Relaxed structures: Fm-3m TiC(100) on Fm-3m KCl(100)

2 cells of TiC(100) on 1 of KCl(100), with [010] along [011]; the film is strained by +2.0% and +2.0% in the plane and −0.7% along its normal. The learned potential PET-MAD placed the film on the substrate, for up to three pairs of terminations. DFT then relaxed up to 6 Å on each side of the interface, with the rest of the substrate held and the rest of the film rigid, and the same atoms of each slab alone.

The interface (12 C, 6 Cl, 6 K and 12 Ti atoms), relaxed in r2SCAN+rVV10:
36
Lattice="4.4126 0 0 0 4.4126 0 0 0 43.2" pbc="T T F"
Cl 4.41 0.002 7.018
K 2.205 2.208 7.044
K 0.007 0.005 10.136
Cl 2.209 2.209 10.136
Cl 0 0 13.26
K 2.206 2.206 13.26
K 0 0 16.38
Cl 2.206 2.206 16.38
Cl 0 0.009 19.462
K 2.206 2.216 19.479
K 0.001 0.019 22.513
Cl 2.206 2.226 22.57
C 2.203 0.023 25.494
Ti 2.203 2.23 25.519
C 4.409 2.23 25.494
Ti 4.409 0.024 25.642
C 4.409 0.024 27.646
C 2.203 2.23 27.627
Ti 2.203 0.024 27.652
Ti 4.409 2.23 27.652
C 2.203 0.024 29.775
Ti 4.409 0.024 29.795
Ti 2.203 2.23 29.774
C 4.409 2.23 29.775
Ti 2.202 0.025 31.923
C 4.41 0.023 31.929
C 2.204 2.229 31.929
Ti 4.408 2.231 31.923
C 2.201 0.023 34.065
Ti 4.409 0.024 34.052
Ti 2.202 2.231 34.052
C 4.408 2.229 34.065
Ti 2.203 0.023 36.121
Ti 4.409 2.229 36.121
C 4.409 0.024 36.214
C 2.203 2.23 36.214

The strained slab of Fm-3m TiC(100) alone (12 C and 12 Ti atoms), relaxed in r2SCAN+rVV10:
24
Lattice="4.4126 0 0 0 4.4126 0 0 0 24" pbc="T T F"
C 2.203 0.025 6.645
C 4.409 2.232 6.645
Ti 4.41 0.025 6.734
Ti 2.203 2.232 6.734
Ti 2.203 0.026 8.801
C 4.41 0.025 8.783
C 2.203 2.232 8.783
Ti 4.41 2.232 8.801
C 2.203 0.025 10.921
Ti 4.41 0.026 10.933
Ti 2.204 2.232 10.933
C 4.41 2.232 10.921
Ti 2.203 0.026 13.07
C 4.411 0.025 13.077
C 2.205 2.231 13.077
Ti 4.409 2.233 13.07
C 2.203 0.025 15.212
Ti 4.41 0.026 15.2
Ti 2.204 2.232 15.2
C 4.409 2.231 15.212
Ti 2.204 0.024 17.268
Ti 4.41 2.231 17.268
C 4.41 0.025 17.361
C 2.204 2.232 17.361
